Relaxed surfaces of Cu2Be2Ni (P4/mmm)

Miller indices refer to the conventional cell with roughly a = 2.6 Å, c = 13.8 Å. A slab's termination, or an adsorbate's site, needn't be the most stable one. Unless it was free, the lattice is the bulk crystal's, which may come from another functional.

A (001) slab (8 Be, 8 Cu and 4 Ni atoms), relaxed in r2SCAN with the first 13 atoms held:
20
Lattice="2.599 0 0 0 2.599 0 0 0 40.8411" pbc="T T F"
Ni 0 0 11.484
Be 1.299 1.299 12.749
Cu 0 0 14.179
Be 1.299 1.299 15.608
Ni 0 0 16.873
Be 1.299 1.299 18.138
Cu 0 0 19.554
Cu 1.299 1.299 21.287
Cu 0 0 23.02
Be 1.299 1.299 24.437
Ni 0 0 25.701
Be 1.299 1.299 26.966
Cu 0 0 28.396
Cu 1.299 1.299 7.122
Cu 0 0 8.794
Be 1.299 1.299 10.238
Be 1.299 1.299 29.829
Ni 0 0 31.07
Be 1.299 1.299 32.389
Cu 0 0 33.768

A (103) slab (40 Be, 40 Cu and 20 Ni atoms), relaxed in r2SCAN:
100
Lattice="2.599 0 0 0 32.4296 0 0 0 25.2211" pbc="T T F"
Ni 0 6.204 7.214
Ni 0 22.419 7.214
Be 1.299 14.517 7.492
Be 1.299 30.732 7.492
Be 1.299 4.496 7.637
Be 1.299 20.711 7.637
Cu 0 12.72 7.788
Cu 0 28.935 7.788
Cu 0 2.603 8.072
Cu 1.299 10.606 8.091
Cu 0 18.818 8.072
Cu 1.299 26.821 8.091
Cu 0 8.474 8.271
Cu 0 24.689 8.271
Be 1.299 0.678 8.391
Be 1.299 16.892 8.391
Be 1.299 6.66 8.879
Be 1.299 22.875 8.879
Ni 0 15.197 9.034
Ni 0 31.412 9.034
Ni 0 4.9 9.405
Ni 0 21.115 9.405
Be 1.299 13.426 9.58
Be 1.299 29.641 9.58
Be 1.299 3.154 9.858
Be 1.299 19.368 9.858
Cu 0 11.519 10.031
Cu 0 27.734 10.031
Cu 0 1.267 10.296
Cu 1.299 9.321 10.274
Cu 0 17.481 10.296
Cu 1.299 25.536 10.274
Cu 0 7.195 10.691
Cu 0 23.41 10.691
Be 1.299 15.612 10.798
Be 1.299 31.827 10.798
Be 1.299 5.342 11.156
Be 1.299 21.557 11.156
Ni 0 13.869 11.316
Ni 0 30.084 11.316
Ni 0 3.579 11.616
Ni 0 19.794 11.616
Be 1.299 12.136 11.86
Be 1.299 28.351 11.86
Be 1.299 1.858 12.147
Be 1.299 18.073 12.147
Cu 0 10.25 12.242
Cu 0 26.465 12.242
Cu 0 0 12.611
Cu 1.299 8.107 12.611
Cu 0 16.215 12.611
Cu 1.299 24.322 12.611
Cu 0 5.965 12.979
Cu 0 22.18 12.979
Be 1.299 14.357 13.074
Be 1.299 30.571 13.074
Be 1.299 4.078 13.361
Be 1.299 20.293 13.361
Ni 0 12.636 13.605
Ni 0 28.851 13.605
Ni 0 2.346 13.905
Ni 0 18.56 13.905
Be 1.299 10.873 14.065
Be 1.299 27.087 14.065
Be 1.299 0.602 14.423
Be 1.299 16.817 14.423
Cu 0 9.02 14.53
Cu 0 25.234 14.53
Cu 1.299 6.894 14.947
Cu 0 14.948 14.925
Cu 1.299 23.109 14.947
Cu 0 31.163 14.925
Cu 0 4.696 15.19
Cu 0 20.911 15.19
Be 1.299 13.061 15.363
Be 1.299 29.276 15.363
Be 1.299 2.789 15.641
Be 1.299 19.004 15.641
Ni 0 11.315 15.816
Ni 0 27.529 15.816
Ni 0 1.017 16.187
Ni 0 17.232 16.187
Be 1.299 9.555 16.342
Be 1.299 25.769 16.342
Be 1.299 15.537 16.83
Be 1.299 31.752 16.83
Cu 0 7.741 16.95
Cu 0 23.955 16.95
Cu 1.299 5.609 17.13
Cu 0 13.612 17.149
Cu 1.299 21.824 17.13
Cu 0 29.827 17.149
Cu 0 3.495 17.433
Cu 0 19.71 17.433
Be 1.299 11.718 17.584
Be 1.299 27.933 17.584
Be 1.299 1.697 17.729
Be 1.299 17.912 17.729
Ni 0 10.011 18.007
Ni 0 26.226 18.007

A (001) slab (32 Be, 32 Cu and 16 Ni atoms), relaxed in r2SCAN:
80
Lattice="2.599 0 0 0 10.3959 0 0 0 42.5743" pbc="T T F"
Cu 1.299 6.531 7.227
Cu 1.299 9.063 7.227
Cu 0 0.087 8.766
Cu 0 2.599 8.792
Cu 0 5.111 8.766
Cu 0 7.797 8.855
Be 1.299 1.333 10.208
Be 1.299 3.865 10.208
Be 1.299 6.432 10.205
Be 1.299 9.162 10.205
Ni 0 7.797 11.414
Ni 0 0.016 11.485
Ni 0 2.599 11.536
Ni 0 5.182 11.485
Be 1.299 6.521 12.724
Be 1.299 9.073 12.724
Be 1.299 1.291 12.767
Be 1.299 3.907 12.767
Cu 0 2.599 14.192
Cu 0 5.217 14.17
Cu 0 7.797 14.173
Cu 0 10.377 14.17
Be 1.299 1.285 15.6
Be 1.299 3.913 15.6
Be 1.299 6.506 15.604
Be 1.299 9.088 15.604
Ni 0 2.599 16.854
Ni 0 5.202 16.869
Ni 0 7.797 16.88
Ni 0 10.392 16.869
Be 1.299 1.303 18.126
Be 1.299 3.895 18.126
Be 1.299 6.494 18.136
Be 1.299 9.099 18.136
Cu 0 2.599 19.545
Cu 0 7.797 19.549
Cu 0 0.003 19.55
Cu 0 5.195 19.55
Cu 1.299 1.301 21.287
Cu 1.299 3.897 21.287
Cu 1.299 6.499 21.287
Cu 1.299 9.095 21.287
Cu 0 2.599 23.025
Cu 0 5.201 23.024
Cu 0 7.797 23.029
Cu 0 10.393 23.024
Be 1.299 1.296 24.438
Be 1.299 3.901 24.438
Be 1.299 6.501 24.448
Be 1.299 9.093 24.448
Ni 0 0.004 25.705
Ni 0 2.599 25.694
Ni 0 5.194 25.705
Ni 0 7.797 25.721
Be 1.299 1.308 26.97
Be 1.299 3.89 26.97
Be 1.299 6.483 26.974
Be 1.299 9.111 26.974
Cu 0 0.019 28.404
Cu 0 2.599 28.401
Cu 0 5.179 28.404
Cu 0 7.797 28.382
Be 1.299 6.489 29.807
Be 1.299 9.105 29.807
Be 1.299 1.323 29.851
Be 1.299 3.875 29.851
Ni 0 7.797 31.038
Ni 0 5.214 31.09
Ni 0 10.38 31.09
Ni 0 2.599 31.16
Be 1.299 1.234 32.369
Be 1.299 3.964 32.369
Be 1.299 6.531 32.367
Be 1.299 9.063 32.367
Cu 0 2.599 33.72
Cu 0 5.284 33.809
Cu 0 7.797 33.783
Cu 0 10.309 33.809
Cu 1.299 1.333 35.348
Cu 1.299 3.864 35.348

A (001) slab with H added as an adsorbate (32 Be, 32 Cu, 1 H and 16 Ni atoms, net moment 0.2 μB), relaxed in r2SCAN with the first 68 atoms held:
81
Lattice="5.198 0 0 0 5.198 0 0 0 40.8411" pbc="T T F"
Cu 1.299 1.299 5.857
Cu 3.898 1.299 5.857
Cu 1.299 3.898 5.857
Cu 3.898 3.898 5.857
Cu 0 0 7.53
Cu 2.599 0 7.53
Cu 0 2.599 7.53
Cu 2.599 2.599 7.53
Be 1.299 1.299 8.969
Be 3.898 1.299 8.969
Be 1.299 3.898 8.969
Be 3.898 3.898 8.969
Ni 0 0 10.234
Ni 2.599 0 10.234
Ni 0 2.599 10.234
Ni 2.599 2.599 10.234
Be 1.299 1.299 11.499
Be 3.898 1.299 11.499
Be 1.299 3.898 11.499
Be 3.898 3.898 11.499
Cu 0 0 12.929
Cu 2.599 0 12.929
Cu 0 2.599 12.929
Cu 2.599 2.599 12.929
Be 1.299 1.299 14.358
Be 3.898 1.299 14.358
Be 1.299 3.898 14.358
Be 3.898 3.898 14.358
Ni 0 0 15.623
Ni 2.599 0 15.623
Ni 0 2.599 15.623
Ni 2.599 2.599 15.623
Be 1.299 1.299 16.888
Be 3.898 1.299 16.888
Be 1.299 3.898 16.888
Be 3.898 3.898 16.888
Cu 0 0 18.304
Cu 2.599 0 18.304
Cu 0 2.599 18.304
Cu 2.599 2.599 18.304
Cu 1.299 1.299 20.037
Cu 3.898 1.299 20.037
Cu 1.299 3.898 20.037
Cu 3.898 3.898 20.037
Cu 0 0 21.77
Cu 2.599 0 21.77
Cu 0 2.599 21.77
Cu 2.599 2.599 21.77
Be 1.299 1.299 23.187
Be 3.898 1.299 23.187
Be 1.299 3.898 23.187
Be 3.898 3.898 23.187
Ni 0 0 24.451
Ni 2.599 0 24.451
Ni 0 2.599 24.451
Ni 2.599 2.599 24.451
Be 1.299 1.299 25.716
Be 3.898 1.299 25.716
Be 1.299 3.898 25.716
Be 3.898 3.898 25.716
Cu 0 0 27.146
Cu 2.599 0 27.146
Cu 0 2.599 27.146
Cu 2.599 2.599 27.146
Be 1.299 1.299 28.575
Be 3.898 1.299 28.575
Be 1.299 3.898 28.575
Be 3.898 3.898 28.575
Ni 0.001 0.001 29.821
Ni 2.598 0.001 29.821
Ni 0.001 2.598 29.821
Ni 2.598 2.598 29.821
Be 1.299 1.299 31.088
Be 3.898 1.299 31.109
Be 1.299 3.898 31.109
Be 3.898 3.898 31.151
Cu 2.603 2.603 32.511
Cu 5.194 2.603 32.511
Cu 2.603 5.194 32.511
Cu 5.194 5.194 32.511
H 1.299 1.299 32.94

A (001) slab with H added as an adsorbate (32 Be, 32 Cu, 1 H and 16 Ni atoms, net moment 0.7 μB), relaxed in r2SCAN with the first 68 atoms held:
81
Lattice="5.198 0 0 0 5.198 0 0 0 40.8411" pbc="T T F"
Cu 0 0 5.826
Cu 2.599 0 5.826
Cu 0 2.599 5.826
Cu 2.599 2.599 5.826
Be 1.299 1.299 7.205
Be 3.898 1.299 7.205
Be 1.299 3.898 7.205
Be 3.898 3.898 7.205
Ni 0 0 8.524
Ni 2.599 0 8.524
Ni 0 2.599 8.524
Ni 2.599 2.599 8.524
Be 1.299 1.299 9.766
Be 3.898 1.299 9.766
Be 1.299 3.898 9.766
Be 3.898 3.898 9.766
Cu 0 0 11.195
Cu 2.599 0 11.195
Cu 0 2.599 11.195
Cu 2.599 2.599 11.195
Be 1.299 1.299 12.625
Be 3.898 1.299 12.625
Be 1.299 3.898 12.625
Be 3.898 3.898 12.625
Ni 0 0 13.89
Ni 2.599 0 13.89
Ni 0 2.599 13.89
Ni 2.599 2.599 13.89
Be 1.299 1.299 15.155
Be 3.898 1.299 15.155
Be 1.299 3.898 15.155
Be 3.898 3.898 15.155
Cu 0 0 16.571
Cu 2.599 0 16.571
Cu 0 2.599 16.571
Cu 2.599 2.599 16.571
Cu 1.299 1.299 18.304
Cu 3.898 1.299 18.304
Cu 1.299 3.898 18.304
Cu 3.898 3.898 18.304
Cu 0 0 20.037
Cu 2.599 0 20.037
Cu 0 2.599 20.037
Cu 2.599 2.599 20.037
Be 1.299 1.299 21.453
Be 3.898 1.299 21.453
Be 1.299 3.898 21.453
Be 3.898 3.898 21.453
Ni 0 0 22.718
Ni 2.599 0 22.718
Ni 0 2.599 22.718
Ni 2.599 2.599 22.718
Be 1.299 1.299 23.983
Be 3.898 1.299 23.983
Be 1.299 3.898 23.983
Be 3.898 3.898 23.983
Cu 0 0 25.413
Cu 2.599 0 25.413
Cu 0 2.599 25.413
Cu 2.599 2.599 25.413
Be 1.299 1.299 26.842
Be 3.898 1.299 26.842
Be 1.299 3.898 26.842
Be 3.898 3.898 26.842
Ni 0 0 28.107
Ni 2.599 0 28.107
Ni 0 2.599 28.107
Ni 2.599 2.599 28.107
Be 1.317 1.317 29.364
Be 3.881 1.317 29.364
Be 1.317 3.881 29.364
Be 3.881 3.881 29.364
Cu 0 0 30.719
Cu 2.599 0 30.782
Cu 0 2.599 30.782
Cu 2.599 2.599 30.895
Cu 1.267 1.267 32.5
Cu 3.931 1.267 32.5
Cu 1.267 3.931 32.5
Cu 3.931 3.931 32.5
H 0 0 33.107

A (001) slab with H added as an adsorbate (32 Be, 32 Cu, 1 H and 16 Ni atoms, net moment 0.7 μB), relaxed in r2SCAN with the first 68 atoms held:
81
Lattice="5.198 0 0 0 5.198 0 0 0 40.8411" pbc="T T F"
Cu 0 0 5.826
Cu 2.599 0 5.826
Cu 0 2.599 5.826
Cu 2.599 2.599 5.826
Be 1.299 1.299 7.205
Be 3.898 1.299 7.205
Be 1.299 3.898 7.205
Be 3.898 3.898 7.205
Ni 0 0 8.524
Ni 2.599 0 8.524
Ni 0 2.599 8.524
Ni 2.599 2.599 8.524
Be 1.299 1.299 9.766
Be 3.898 1.299 9.766
Be 1.299 3.898 9.766
Be 3.898 3.898 9.766
Cu 0 0 11.195
Cu 2.599 0 11.195
Cu 0 2.599 11.195
Cu 2.599 2.599 11.195
Be 1.299 1.299 12.625
Be 3.898 1.299 12.625
Be 1.299 3.898 12.625
Be 3.898 3.898 12.625
Ni 0 0 13.89
Ni 2.599 0 13.89
Ni 0 2.599 13.89
Ni 2.599 2.599 13.89
Be 1.299 1.299 15.155
Be 3.898 1.299 15.155
Be 1.299 3.898 15.155
Be 3.898 3.898 15.155
Cu 0 0 16.571
Cu 2.599 0 16.571
Cu 0 2.599 16.571
Cu 2.599 2.599 16.571
Cu 1.299 1.299 18.304
Cu 3.898 1.299 18.304
Cu 1.299 3.898 18.304
Cu 3.898 3.898 18.304
Cu 0 0 20.037
Cu 2.599 0 20.037
Cu 0 2.599 20.037
Cu 2.599 2.599 20.037
Be 1.299 1.299 21.453
Be 3.898 1.299 21.453
Be 1.299 3.898 21.453
Be 3.898 3.898 21.453
Ni 0 0 22.718
Ni 2.599 0 22.718
Ni 0 2.599 22.718
Ni 2.599 2.599 22.718
Be 1.299 1.299 23.983
Be 3.898 1.299 23.983
Be 1.299 3.898 23.983
Be 3.898 3.898 23.983
Cu 0 0 25.413
Cu 2.599 0 25.413
Cu 0 2.599 25.413
Cu 2.599 2.599 25.413
Be 1.299 1.299 26.842
Be 3.898 1.299 26.842
Be 1.299 3.898 26.842
Be 3.898 3.898 26.842
Ni 0 0 28.107
Ni 2.599 0 28.107
Ni 0 2.599 28.107
Ni 2.599 2.599 28.107
Be 1.299 1.294 29.359
Be 3.898 1.326 29.359
Be 1.299 3.904 29.359
Be 3.898 3.872 29.359
Cu 2.612 0 30.756
Cu 5.185 0 30.756
Cu 0.042 2.599 30.819
Cu 2.557 2.599 30.819
Cu 3.898 1.308 32.434
Cu 3.898 3.89 32.434
Cu 1.299 1.257 32.533
Cu 1.299 3.941 32.533
H 1.299 0 33.588

A (001) slab with CH3 added as an adsorbate (32 Be, 1 C, 32 Cu, 3 H and 16 Ni atoms, net moment 0.7 μB), relaxed in r2SCAN with the first 68 atoms held:
84
Lattice="5.198 0 0 0 5.198 0 0 0 40.8411" pbc="T T F"
Cu 0 0 5.826
Cu 2.599 0 5.826
Cu 0 2.599 5.826
Cu 2.599 2.599 5.826
Be 1.299 1.299 7.205
Be 3.898 1.299 7.205
Be 1.299 3.898 7.205
Be 3.898 3.898 7.205
Ni 0 0 8.524
Ni 2.599 0 8.524
Ni 0 2.599 8.524
Ni 2.599 2.599 8.524
Be 1.299 1.299 9.766
Be 3.898 1.299 9.766
Be 1.299 3.898 9.766
Be 3.898 3.898 9.766
Cu 0 0 11.195
Cu 2.599 0 11.195
Cu 0 2.599 11.195
Cu 2.599 2.599 11.195
Be 1.299 1.299 12.625
Be 3.898 1.299 12.625
Be 1.299 3.898 12.625
Be 3.898 3.898 12.625
Ni 0 0 13.89
Ni 2.599 0 13.89
Ni 0 2.599 13.89
Ni 2.599 2.599 13.89
Be 1.299 1.299 15.155
Be 3.898 1.299 15.155
Be 1.299 3.898 15.155
Be 3.898 3.898 15.155
Cu 0 0 16.571
Cu 2.599 0 16.571
Cu 0 2.599 16.571
Cu 2.599 2.599 16.571
Cu 1.299 1.299 18.304
Cu 3.898 1.299 18.304
Cu 1.299 3.898 18.304
Cu 3.898 3.898 18.304
Cu 0 0 20.037
Cu 2.599 0 20.037
Cu 0 2.599 20.037
Cu 2.599 2.599 20.037
Be 1.299 1.299 21.453
Be 3.898 1.299 21.453
Be 1.299 3.898 21.453
Be 3.898 3.898 21.453
Ni 0 0 22.718
Ni 2.599 0 22.718
Ni 0 2.599 22.718
Ni 2.599 2.599 22.718
Be 1.299 1.299 23.983
Be 3.898 1.299 23.983
Be 1.299 3.898 23.983
Be 3.898 3.898 23.983
Cu 0 0 25.413
Cu 2.599 0 25.413
Cu 0 2.599 25.413
Cu 2.599 2.599 25.413
Be 1.299 1.299 26.842
Be 3.898 1.299 26.842
Be 1.299 3.898 26.842
Be 3.898 3.898 26.842
Ni 0 0 28.107
Ni 2.599 0 28.107
Ni 0 2.599 28.107
Ni 2.599 2.599 28.107
Be 1.299 3.906 29.348
Be 1.299 1.293 29.351
Be 3.898 1.326 29.37
Be 3.898 3.873 29.363
Cu 0.004 0.001 30.755
Cu 2.595 0.001 30.755
Cu 0.062 2.596 30.811
Cu 2.537 2.596 30.811
Cu 3.898 1.308 32.391
Cu 3.898 3.876 32.38
Cu 1.299 1.247 32.581
Cu 1.299 3.964 32.556
C 1.299 0.101 34.281
H 1.299 4.211 34.513
H 0.409 0.485 34.785
H 2.19 0.485 34.785

A (001) slab with CH3 added as an adsorbate (32 Be, 1 C, 32 Cu, 3 H and 16 Ni atoms, net moment 0.6 μB), relaxed in r2SCAN with the first 68 atoms held:
84
Lattice="5.198 0 0 0 5.198 0 0 0 40.8411" pbc="T T F"
Cu 1.299 1.299 5.857
Cu 3.898 1.299 5.857
Cu 1.299 3.898 5.857
Cu 3.898 3.898 5.857
Cu 0 0 7.53
Cu 2.599 0 7.53
Cu 0 2.599 7.53
Cu 2.599 2.599 7.53
Be 1.299 1.299 8.969
Be 3.898 1.299 8.969
Be 1.299 3.898 8.969
Be 3.898 3.898 8.969
Ni 0 0 10.234
Ni 2.599 0 10.234
Ni 0 2.599 10.234
Ni 2.599 2.599 10.234
Be 1.299 1.299 11.499
Be 3.898 1.299 11.499
Be 1.299 3.898 11.499
Be 3.898 3.898 11.499
Cu 0 0 12.929
Cu 2.599 0 12.929
Cu 0 2.599 12.929
Cu 2.599 2.599 12.929
Be 1.299 1.299 14.358
Be 3.898 1.299 14.358
Be 1.299 3.898 14.358
Be 3.898 3.898 14.358
Ni 0 0 15.623
Ni 2.599 0 15.623
Ni 0 2.599 15.623
Ni 2.599 2.599 15.623
Be 1.299 1.299 16.888
Be 3.898 1.299 16.888
Be 1.299 3.898 16.888
Be 3.898 3.898 16.888
Cu 0 0 18.304
Cu 2.599 0 18.304
Cu 0 2.599 18.304
Cu 2.599 2.599 18.304
Cu 1.299 1.299 20.037
Cu 3.898 1.299 20.037
Cu 1.299 3.898 20.037
Cu 3.898 3.898 20.037
Cu 0 0 21.77
Cu 2.599 0 21.77
Cu 0 2.599 21.77
Cu 2.599 2.599 21.77
Be 1.299 1.299 23.187
Be 3.898 1.299 23.187
Be 1.299 3.898 23.187
Be 3.898 3.898 23.187
Ni 0 0 24.451
Ni 2.599 0 24.451
Ni 0 2.599 24.451
Ni 2.599 2.599 24.451
Be 1.299 1.299 25.716
Be 3.898 1.299 25.716
Be 1.299 3.898 25.716
Be 3.898 3.898 25.716
Cu 0 0 27.146
Cu 2.599 0 27.146
Cu 0 2.599 27.146
Cu 2.599 2.599 27.146
Be 1.299 1.299 28.575
Be 3.898 1.299 28.575
Be 1.299 3.898 28.575
Be 3.898 3.898 28.575
Ni 2.599 0.018 29.836
Ni 0 2.611 29.829
Ni 2.599 2.58 29.816
Ni 0 5.187 29.849
Be 1.307 3.889 31.089
Be 3.891 3.889 31.089
Be 1.207 1.306 31.161
Be 3.991 1.306 31.161
Cu 2.599 0.03 32.435
Cu 2.599 2.557 32.436
Cu 0 2.666 32.607
Cu 0 5.119 32.606
C 0 4.01 34.358
H 0 2.933 34.615
H 0.894 4.419 34.83
H 4.304 4.419 34.83
